Relaxed structures: I4/mmm Ba4Sb2O(101) on R-3m TlBiTe2(0001)

3 cells of Ba4Sb2O(101) on 8 of TlBiTe2(0001), with [13-1] along [1-540]; the film is strained by −0.4% and −4.5% in the plane and +1.7% along its normal. The learned potential PET-MAD placed the film on the substrate, for up to three pairs of terminations. DFT then relaxed up to 6 Å on each side of the interface, with the rest of the substrate held and the rest of the film rigid, and the same atoms of each slab alone.

The interface (60 Ba, 24 Bi, 15 O, 30 Sb, 48 Te and 24 Tl atoms), relaxed in r2SCAN+rVV10:
201
Lattice="-11.3287 3.9244 0 -2.2658 -11.7732 0 0 0 64" pbc="T T F"
Tl -9.069 -7.86 7.692
Tl -11.335 -3.936 7.692
Tl -2.272 -3.936 7.692
Tl -4.537 -0.011 7.692
Te -6.786 -9.154 9.567
Te -2.285 -9.164 9.556
Te -9.052 -5.229 9.567
Te -4.55 -5.24 9.556
Te -11.317 -1.305 9.567
Te -6.816 -1.315 9.556
Te -2.254 -1.305 9.567
Te -9.082 2.609 9.556
Bi -11.355 -6.558 11.258
Bi -2.292 -6.558 11.258
Bi -4.558 -2.633 11.258
Bi -6.824 1.291 11.258
Bi -4.546 -10.478 11.435
Bi -6.812 -6.553 11.435
Bi -9.078 -2.629 11.435
Bi -11.343 1.295 11.435
Te -9.063 -7.849 13.13
Te -4.531 -7.849 13.13
Te -11.329 -3.924 13.13
Te -6.797 -3.924 13.13
Te -2.266 -3.924 13.13
Te -9.063 0 13.13
Te -4.532 0 13.13
Te 0 0 13.13
Tl -6.797 -9.157 15.262
Tl -2.266 -9.157 15.262
Tl -9.063 -5.232 15.262
Tl -4.532 -5.232 15.262
Tl -11.329 -1.308 15.262
Tl -6.797 -1.308 15.262
Tl -2.266 -1.308 15.262
Tl -9.063 2.616 15.262
Te -4.532 -10.465 17.394
Te -11.329 -6.541 17.394
Te -6.797 -6.541 17.394
Te -2.266 -6.541 17.394
Te -9.063 -2.616 17.394
Te -4.532 -2.616 17.394
Te -11.329 1.308 17.394
Te -6.797 1.308 17.394
Bi -9.063 -7.849 19.164
Bi -4.531 -7.849 19.164
Bi -11.329 -3.924 19.164
Bi -6.797 -3.924 19.164
Bi -2.266 -3.924 19.164
Bi -9.063 0 19.164
Bi -4.532 0 19.164
Bi 0 0 19.164
Te -6.797 -9.157 20.933
Te -2.266 -9.157 20.933
Te -9.063 -5.232 20.933
Te -4.532 -5.232 20.933
Te -11.329 -1.308 20.933
Te -6.797 -1.308 20.933
Te -2.266 -1.308 20.933
Te -9.063 2.616 20.933
Tl -4.532 -10.465 23.065
Tl -11.329 -6.541 23.065
Tl -6.797 -6.541 23.065
Tl -2.266 -6.541 23.065
Tl -9.063 -2.616 23.065
Tl -4.532 -2.616 23.065
Tl -11.329 1.308 23.065
Tl -6.797 1.308 23.065
Te -9.088 0.028 25.143
Te -6.776 -3.972 25.164
Te -2.289 -3.902 25.214
Te -0.012 -0.004 25.206
Te -9.031 -7.89 25.304
Te -4.548 -7.891 25.268
Te -11.294 -3.939 25.274
Te -4.469 0.097 25.259
Bi -4.441 -5.238 26.907
Bi -6.811 -1.293 26.867
Bi -6.827 -9.209 27.047
Bi -2.214 -9.211 26.998
Bi -9.033 -5.135 26.998
Bi -11.35 -1.192 27.048
Bi -9.106 2.584 27.015
Bi -2.186 -1.273 27.159
Te -9.052 -2.524 28.634
Te -11.255 -6.558 28.712
Te -2.168 -6.544 28.697
Te -4.595 -2.613 28.662
Te -6.893 1.188 28.71
Te -4.482 -10.515 28.923
Te -11.362 1.326 28.938
Te -6.738 -6.476 29.11
Tl -8.97 -8.104 30.696
Tl -4.257 -5.302 30.782
Tl -11.532 -3.482 31.206
Tl -6.99 -0.872 31.265
Ba -13.244 -6.548 31.482
Ba -8.156 -4.072 31.54
Ba -3.508 -0.97 31.475
Sb -2.951 -7.639 32.882
Sb -9.776 -1.29 32.868
Sb -5.395 1.405 32.873
Ba -6.383 -7.152 33.024
Ba -8.865 2.114 33.035
Ba -1.821 -4.29 33.058
Sb -9.974 -6.265 33.673
Sb -5.37 -3.597 33.725
Sb -0.896 -0.963 33.862
Ba -4.763 -9.962 35.11
Ba -11.491 -3.535 35.084
Ba -6.967 -0.898 35.093
O -6.215 -7.442 35.619
Ba -8.535 -8.731 35.75
O -1.726 -4.689 35.666
O -8.571 1.818 35.653
Ba -3.932 -6.085 35.756
Ba -10.725 0.374 35.803
Ba -12.164 -7.667 36.487
Ba -7.59 -5.043 36.466
Ba -3.053 -2.408 36.493
Sb -2.437 -8.743 37.671
Sb -9.235 -2.203 37.671
Sb -4.703 0.413 37.671
Ba -5.864 -8.053 38.328
Ba -1.332 -5.437 38.328
Ba -8.129 1.104 38.328
Sb -9.282 -7.362 38.985
Sb -4.75 -4.746 38.985
Sb -11.548 1.795 38.985
Ba -4.091 -11.139 40.05
Ba -10.889 -4.598 40.05
Ba -6.357 -1.982 40.05
O -5.513 -8.651 40.893
Ba -3.248 -7.347 40.893
O -12.311 -2.111 40.893
Ba -10.046 -0.807 40.893
O -7.779 0.506 40.893
Ba -5.514 1.81 40.893
Ba -6.94 -6.169 41.733
Ba -2.409 -3.553 41.733
Ba -9.206 2.988 41.733
Sb -13.072 -6.022 42.8
Sb -8.54 -3.405 42.8
Sb -4.009 -0.789 42.8
Ba -5.169 -9.256 43.457
Ba -11.966 -2.715 43.457
Ba -7.435 -0.099 43.457
Sb -8.588 -8.565 44.114
Sb -4.056 -5.948 44.114
Sb -10.853 0.593 44.114
Ba -10.194 -5.801 45.179
Ba -5.663 -3.185 45.179
Ba -1.131 -0.569 45.179
O -4.819 -9.854 46.022
Ba -2.554 -8.55 46.023
O -11.616 -3.313 46.022
Ba -9.351 -2.009 46.023
O -7.085 -0.697 46.022
Ba -4.82 0.607 46.023
Ba -6.246 -7.372 46.863
Ba -1.714 -4.755 46.863
Ba -8.512 1.785 46.863
Sb -12.378 -7.224 47.93
Sb -7.846 -4.608 47.93
Sb -3.314 -1.992 47.93
Ba -4.475 -10.459 48.586
Ba -11.272 -3.918 48.586
Ba -6.741 -1.302 48.586
Sb -7.893 -9.767 49.243
Sb -3.362 -7.151 49.243
Sb -10.159 -0.61 49.243
Ba -9.5 -7.004 50.308
Ba -4.968 -4.387 50.308
Ba -0.437 -1.771 50.308
O -4.125 -11.057 51.152
Ba -13.188 -5.828 51.152
O -10.922 -4.516 51.152
Ba -8.657 -3.212 51.152
O -6.391 -1.9 51.152
Ba -4.125 -0.596 51.152
Ba -5.559 -8.583 51.954
Ba -12.356 -2.043 51.954
Ba -7.824 0.573 51.954
Sb -11.711 -8.389 53.123
Sb -7.18 -5.773 53.123
Sb -2.648 -3.157 53.123
Ba -10.671 -4.961 53.785
Ba -6.14 -2.345 53.785
Ba -1.608 0.271 53.785
Sb -2.697 -8.303 54.258
Sb -9.494 -1.763 54.258
Sb -4.962 0.854 54.258
Ba -8.89 -8.048 55.151
Ba -4.359 -5.431 55.151
Ba -11.156 1.109 55.151
O -10.033 -6.062 56.072
O -5.501 -3.446 56.072
O -0.97 -0.83 56.072
Ba -12.639 -6.783 56.303
Ba -8.108 -4.167 56.303
Ba -3.576 -1.551 56.303

The strained slab of I4/mmm Ba4Sb2O(101) alone (60 Ba, 15 O and 30 Sb atoms), relaxed in r2SCAN+rVV10:
105
Lattice="-11.3287 3.9244 0 -2.2658 -11.7732 0 0 0 38.4" pbc="T T F"
Ba -12.851 -6.397 6.997
Ba -8.319 -3.781 6.998
Ba -3.788 -1.165 6.999
Sb -5.29 1.442 7.949
Sb -3.024 -7.715 7.953
Sb -9.823 -1.176 7.952
Ba -6.395 -7.108 8.099
Ba -1.865 -4.492 8.099
Ba -8.661 2.046 8.095
Sb -9.919 -6.244 8.802
Sb -5.388 -3.626 8.804
Sb -0.855 -1.01 8.802
Ba -4.728 -9.997 10.148
Ba -11.523 -3.459 10.148
Ba -6.996 -0.837 10.149
O -6.243 -7.374 10.718
O -1.713 -4.754 10.72
O -8.506 1.778 10.717
Ba -8.462 -8.764 10.841
Ba -3.929 -6.148 10.843
Ba -10.728 0.395 10.842
Ba -12.111 -7.676 11.586
Ba -7.579 -5.061 11.586
Ba -3.05 -2.445 11.587
Sb -2.417 -8.757 12.749
Sb -9.215 -2.216 12.749
Sb -4.683 0.4 12.749
Ba -5.844 -8.067 13.405
Ba -1.312 -5.45 13.405
Ba -8.109 1.09 13.405
Sb -9.262 -7.375 14.062
Sb -4.73 -4.759 14.062
Sb -11.528 1.782 14.062
Ba -10.869 -4.612 15.127
Ba -6.337 -1.995 15.127
Ba -1.806 0.621 15.127
O -5.494 -8.665 15.971
Ba -3.229 -7.36 15.971
O -12.291 -2.124 15.971
Ba -10.026 -0.82 15.971
O -7.759 0.492 15.971
Ba -5.494 1.796 15.971
Ba -6.92 -6.182 16.811
Ba -2.389 -3.566 16.811
Ba -9.186 2.975 16.811
Sb -13.052 -6.035 17.878
Sb -8.52 -3.419 17.878
Sb -3.989 -0.802 17.878
Ba -5.149 -9.269 18.535
Ba -11.946 -2.729 18.535
Ba -7.415 -0.112 18.535
Sb -8.568 -8.578 19.192
Sb -4.036 -5.961 19.192
Sb -10.833 0.579 19.192
Ba -10.174 -5.814 20.257
Ba -5.643 -3.198 20.257
Ba -1.111 -0.582 20.257
O -4.799 -9.867 21.1
Ba -2.534 -8.563 21.1
O -11.597 -3.327 21.1
Ba -9.332 -2.022 21.1
O -7.065 -0.71 21.1
Ba -4.8 0.594 21.1
Ba -6.226 -7.385 21.941
Ba -1.694 -4.769 21.941
Ba -8.492 1.772 21.941
Sb -12.358 -7.238 23.008
Sb -7.826 -4.621 23.008
Sb -3.295 -2.005 23.008
Ba -4.455 -10.472 23.664
Ba -11.252 -3.931 23.664
Ba -6.721 -1.315 23.664
Sb -7.873 -9.78 24.321
Sb -3.342 -7.164 24.321
Sb -10.139 -0.623 24.321
Ba -9.48 -7.017 25.386
Ba -4.949 -4.401 25.386
Ba -0.417 -1.784 25.386
O -4.105 -11.07 26.23
Ba -13.169 -5.841 26.23
O -10.902 -4.529 26.23
Ba -8.637 -3.225 26.23
O -6.371 -1.913 26.23
Ba -4.106 -0.609 26.23
Ba -5.539 -8.597 27.032
Ba -12.336 -2.056 27.032
Ba -7.804 0.56 27.032
Sb -11.692 -8.402 28.201
Sb -7.16 -5.786 28.201
Sb -2.629 -3.17 28.201
Ba -10.651 -4.974 28.863
Ba -6.12 -2.358 28.863
Ba -1.588 0.258 28.863
Sb -2.677 -8.317 29.336
Sb -9.474 -1.776 29.336
Sb -4.943 0.84 29.336
Ba -8.87 -8.061 30.229
Ba -4.339 -5.445 30.229
Ba -11.136 1.096 30.229
O -10.013 -6.075 31.149
O -5.481 -3.459 31.149
O -0.95 -0.843 31.149
Ba -12.619 -6.796 31.381
Ba -8.088 -4.18 31.381
Ba -3.556 -1.564 31.381

The interface (60 Ba, 24 Bi, 15 O, 30 Sb, 48 Te and 24 Tl atoms), relaxed in r2SCAN+rVV10:
201
Lattice="-11.3287 3.9244 0 -2.2658 -11.7732 0 0 0 64" pbc="T T F"
Tl -9.069 -7.86 7.562
Tl -11.335 -3.936 7.562
Tl -2.272 -3.936 7.562
Tl -4.537 -0.011 7.562
Te -6.786 -9.154 9.438
Te -2.285 -9.164 9.427
Te -9.052 -5.229 9.438
Te -4.55 -5.24 9.427
Te -11.317 -1.305 9.438
Te -6.816 -1.315 9.427
Te -2.254 -1.305 9.438
Te -9.082 2.609 9.427
Bi -11.355 -6.558 11.129
Bi -2.292 -6.558 11.129
Bi -4.558 -2.633 11.129
Bi -6.824 1.291 11.129
Bi -4.546 -10.478 11.305
Bi -6.812 -6.553 11.305
Bi -9.078 -2.629 11.305
Bi -11.343 1.295 11.305
Te -9.063 -7.849 13
Te -4.531 -7.849 13
Te -11.329 -3.924 13
Te -6.797 -3.924 13
Te -2.266 -3.924 13
Te -9.063 0 13
Te -4.532 0 13
Te 0 0 13
Tl -6.797 -9.157 15.133
Tl -2.266 -9.157 15.133
Tl -9.063 -5.232 15.133
Tl -4.532 -5.232 15.133
Tl -11.329 -1.308 15.133
Tl -6.797 -1.308 15.133
Tl -2.266 -1.308 15.133
Tl -9.063 2.616 15.133
Te -4.532 -10.465 17.265
Te -11.329 -6.541 17.265
Te -6.797 -6.541 17.265
Te -2.266 -6.541 17.265
Te -9.063 -2.616 17.265
Te -4.532 -2.616 17.265
Te -11.329 1.308 17.265
Te -6.797 1.308 17.265
Bi -9.063 -7.849 19.034
Bi -4.531 -7.849 19.034
Bi -11.329 -3.924 19.034
Bi -6.797 -3.924 19.034
Bi -2.266 -3.924 19.034
Bi -9.063 0 19.034
Bi -4.532 0 19.034
Bi 0 0 19.034
Te -6.797 -9.157 20.803
Te -2.266 -9.157 20.803
Te -9.063 -5.232 20.803
Te -4.532 -5.232 20.803
Te -11.329 -1.308 20.803
Te -6.797 -1.308 20.803
Te -2.266 -1.308 20.803
Te -9.063 2.616 20.803
Tl -4.532 -10.465 22.935
Tl -11.329 -6.541 22.935
Tl -6.797 -6.541 22.935
Tl -2.266 -6.541 22.935
Tl -9.063 -2.616 22.935
Tl -4.532 -2.616 22.935
Tl -11.329 1.308 22.935
Tl -6.797 1.308 22.935
Te -4.594 -7.859 25.049
Te -9.003 -7.834 25.146
Te -11.279 -3.916 25.052
Te -2.231 -3.927 25.105
Te -6.824 -3.847 25.099
Te -9.021 -0.05 25.127
Te -11.326 3.891 25.052
Te -4.534 -0.021 25.16
Bi -2.256 -9.045 26.727
Bi -9.101 2.568 26.741
Bi -4.638 -5.172 26.796
Bi -6.818 -9.165 26.93
Bi -2.183 -1.353 26.942
Bi -11.364 -1.333 26.883
Bi -9.004 -5.213 26.988
Bi -6.694 -1.25 26.959
Te -11.375 -6.513 28.487
Te -2.376 -6.533 28.52
Te -6.776 -6.574 28.625
Te -11.246 1.251 28.59
Te -4.327 -10.445 28.706
Te -4.457 -2.676 28.698
Te -6.842 1.362 28.719
Te -9.057 -2.615 28.854
Tl -11.538 -3.878 30.223
Tl -4.431 0.281 30.285
Ba -6.724 -4.343 31.366
Ba -1.344 -1.299 31.426
Ba -10.722 -6.929 31.833
Tl -2.748 -5.248 31.962
O -13.32 -7.514 32.232
O -9.117 -4.934 32.342
O -5.41 -2.562 32.396
Ba -3.171 -9.294 32.735
Tl -6.729 -9.088 32.795
Ba -6.357 -0.461 32.99
Ba -10.184 -2.877 33.279
Sb -5.095 -6.586 34.033
Sb -12.072 0.023 33.975
Sb -9.495 -9.138 34.27
Ba -4.206 -3.082 34.46
Ba -8.455 -5.813 34.626
Ba -10.765 3.319 34.569
Sb -2.96 0.256 34.919
Sb -11.999 -5.093 35.294
Sb -7.581 -2.447 35.587
Ba -2.334 -6.177 36.368
Ba -9.12 0.376 36.512
Ba -6.776 -8.876 36.573
Ba -10.537 -7.649 37.233
O -8.271 -6.336 37.233
Ba -6.006 -5.032 37.233
O -3.739 -3.72 37.233
Ba -1.474 -2.416 37.233
O -10.536 2.82 37.233
Ba -2.9 -10.395 38.074
Ba -9.697 -3.854 38.074
Ba -5.166 -1.238 38.074
Sb -4.5 -7.631 39.141
Sb -11.297 -1.091 39.141
Sb -6.766 1.526 39.141
Ba -7.926 -6.941 39.797
Ba -3.395 -4.325 39.797
Ba -10.192 2.216 39.797
Sb -11.345 -6.25 40.454
Sb -6.813 -3.633 40.454
Sb -2.282 -1.017 40.454
Ba -6.154 -10.027 41.519
Ba -1.623 -7.411 41.519
Ba -8.42 -0.87 41.519
Ba -9.843 -8.851 42.363
O -7.576 -7.539 42.363
Ba -5.311 -6.235 42.363
O -3.045 -4.923 42.363
Ba -0.78 -3.619 42.363
O -9.842 1.618 42.363
Ba -13.534 -7.673 43.203
Ba -9.003 -5.057 43.203
Ba -4.471 -2.44 43.203
Sb -3.806 -8.834 44.27
Sb -10.603 -2.293 44.27
Sb -6.072 0.323 44.27
Ba -7.232 -8.144 44.927
Ba -2.7 -5.527 44.927
Ba -9.498 1.013 44.927
Sb -10.65 -7.452 45.584
Sb -6.119 -4.836 45.584
Sb -1.587 -2.22 45.584
Ba -12.257 -4.689 46.649
Ba -7.726 -2.073 46.649
Ba -3.194 0.544 46.649
O -6.882 -8.742 47.492
Ba -4.617 -7.438 47.492
O -2.35 -6.125 47.492
Ba -11.414 -0.897 47.492
O -9.148 0.415 47.492
Ba -6.883 1.719 47.492
Ba -8.309 -6.259 48.333
Ba -3.777 -3.643 48.333
Ba -10.574 2.898 48.333
Sb -3.112 -10.037 49.4
Sb -9.909 -3.496 49.4
Sb -5.377 -0.88 49.4
Ba -6.538 -9.346 50.056
Ba -2.006 -6.73 50.056
Ba -8.803 -0.189 50.056
Sb -9.956 -8.655 50.713
Sb -5.425 -6.038 50.713
Sb -0.893 -3.422 50.713
Ba -11.588 -5.828 51.847
Ba -7.056 -3.212 51.847
Ba -2.525 -0.596 51.847
Ba -3.919 -8.648 52.61
Ba -10.716 -2.108 52.61
Ba -6.185 0.508 52.61
O -6.15 -10.014 52.758
O -1.619 -7.398 52.758
O -8.416 -0.857 52.758
Ba -7.655 -7.414 53.305
Ba -3.123 -4.798 53.305
Ba -9.921 1.743 53.305
Sb -2.46 -11.167 54.619
Sb -9.257 -4.626 54.619
Sb -4.725 -2.01 54.619
Ba -5.992 -10.296 55.381
Ba -12.789 -3.755 55.381
Ba -8.258 -1.139 55.381
Sb -4.819 -7.095 55.503
Sb -11.616 -0.554 55.503
Sb -7.084 2.062 55.503
Ba -10.854 -7.093 56.424
Ba -6.322 -4.477 56.424
Ba -1.791 -1.861 56.424

The strained slab of I4/mmm Ba4Sb2O(101) alone (60 Ba, 15 O and 30 Sb atoms), relaxed in r2SCAN+rVV10:
105
Lattice="-11.3287 3.9244 0 -2.2658 -11.7732 0 0 0 38.4" pbc="T T F"
Ba -11.091 -6.64 7.028
Ba -6.558 -4.023 7.029
Ba -2.033 -1.412 7.026
O -2.41 -11.34 7.252
O -9.205 -4.799 7.252
O -4.67 -2.18 7.252
Ba -3.522 -9.336 8.238
Ba -10.317 -2.794 8.239
Ba -5.786 -0.176 8.24
Sb -9.691 -9.088 9.059
Sb -5.158 -6.471 9.059
Sb -11.957 0.068 9.059
Ba -8.511 -5.895 9.535
Ba -3.98 -3.278 9.539
Ba -10.778 3.261 9.532
Sb -12.008 -5.094 10.235
Sb -7.476 -2.476 10.236
Sb -2.945 0.139 10.238
Ba -6.837 -8.803 11.378
Ba -2.305 -6.189 11.377
Ba -9.104 0.354 11.377
Ba -10.521 -7.662 12.182
O -8.255 -6.35 12.182
Ba -5.99 -5.046 12.182
O -3.723 -3.733 12.182
Ba -1.458 -2.429 12.182
O -10.52 2.807 12.182
Ba -2.884 -10.408 13.022
Ba -9.681 -3.867 13.022
Ba -5.15 -1.251 13.022
Sb -4.484 -7.644 14.089
Sb -11.281 -1.104 14.089
Sb -6.75 1.513 14.089
Ba -7.91 -6.954 14.745
Ba -3.379 -4.338 14.745
Ba -10.176 2.203 14.745
Sb -11.329 -6.263 15.403
Sb -6.797 -3.646 15.403
Sb -2.266 -1.03 15.403
Ba -6.138 -10.04 16.468
Ba -1.607 -7.424 16.468
Ba -8.404 -0.883 16.468
Ba -9.827 -8.864 17.311
O -7.56 -7.552 17.311
Ba -5.295 -6.248 17.311
O -3.029 -4.936 17.311
Ba -0.764 -3.632 17.311
O -9.826 1.605 17.311
Ba -13.519 -7.686 18.151
Ba -8.987 -5.07 18.151
Ba -4.455 -2.454 18.151
Sb -3.79 -8.847 19.218
Sb -10.587 -2.306 19.218
Sb -6.056 0.31 19.218
Ba -7.216 -8.157 19.875
Ba -2.685 -5.541 19.875
Ba -9.482 1 19.875
Sb -10.634 -7.465 20.532
Sb -6.103 -4.849 20.532
Sb -1.571 -2.233 20.532
Ba -12.241 -4.702 21.597
Ba -7.71 -2.086 21.597
Ba -3.178 0.53 21.597
O -6.866 -8.755 22.44
Ba -4.601 -7.451 22.441
O -2.334 -6.139 22.44
Ba -11.398 -0.91 22.441
O -9.132 0.402 22.44
Ba -6.867 1.706 22.441
Ba -8.293 -6.272 23.281
Ba -3.761 -3.656 23.281
Ba -10.558 2.884 23.281
Sb -3.096 -10.05 24.348
Sb -9.893 -3.509 24.348
Sb -5.361 -0.893 24.348
Ba -6.522 -9.36 25.004
Ba -1.99 -6.743 25.004
Ba -8.787 -0.203 25.004
Sb -9.94 -8.668 25.661
Sb -5.409 -6.052 25.661
Sb -0.877 -3.435 25.661
Ba -11.572 -5.841 26.796
Ba -7.04 -3.225 26.796
Ba -2.509 -0.609 26.796
Ba -3.903 -8.662 27.558
Ba -10.7 -2.121 27.558
Ba -6.169 0.495 27.558
O -6.134 -10.027 27.706
O -1.603 -7.411 27.706
O -8.4 -0.87 27.706
Ba -7.639 -7.427 28.253
Ba -3.107 -4.811 28.253
Ba -9.905 1.73 28.253
Sb -2.444 -11.18 29.567
Sb -9.241 -4.64 29.567
Sb -4.709 -2.023 29.567
Ba -5.976 -10.309 30.329
Ba -12.773 -3.768 30.329
Ba -8.242 -1.152 30.329
Sb -4.803 -7.108 30.451
Sb -11.6 -0.567 30.451
Sb -7.068 2.049 30.451
Ba -10.838 -7.106 31.372
Ba -6.306 -4.49 31.372
Ba -1.775 -1.874 31.372
